Relaxed surfaces of LuLiC4Al4 (P-3m1)

Miller indices refer to the conventional cell with roughly a = 3.4 Å, c = 11.5 Å. A slab's termination, or an adsorbate's site, needn't be the most stable one. Unless it was free, the lattice is the bulk crystal's, which may come from another functional.

A (0001) slab (8 Al, 8 C, 2 Li and 2 Lu atoms), relaxed in r2SCAN:
20
Lattice="3.3887 0 0 0 5.8695 0 0 0 27.1606" pbc="T T F"
Li 0 0.141 8.07
Al 0 3.82 9.227
C 1.694 4.917 9.205
C 0 1.904 9.343
Al 1.694 1.027 9.615
Al 1.694 4.828 11.28
Al 0 2.006 11.357
C 1.694 0.969 11.993
C 0 3.915 12.079
Lu 0 5.858 13.539
Lu 1.694 2.947 13.622
C 1.694 4.889 15.082
C 0 1.965 15.168
Al 1.694 0.929 15.804
Al 0 3.977 15.881
Al 0 1.908 17.546
C 1.694 1.03 17.817
Al 1.694 4.984 17.934
C 0 3.887 17.956
Li 1.694 2.794 19.091

A (0001) slab (4 Al, 4 C, 1 Li and 1 Lu atoms), relaxed in r2SCAN with the first 4 atoms held:
10
Lattice="3.3887 0 0 -1.6944 2.9347 0 0 0 25.5031" pbc="T T F"
Al 0 1.956 11.322
C 1.694 0.978 12.034
Lu 0 0 13.58
C 0 1.956 15.126
Li 0 0 7.907
C 0 1.956 9.228
Al 1.694 0.978 9.597
Al 1.694 0.978 15.928
C 1.694 0.978 17.921
Al 0 1.956 18.094
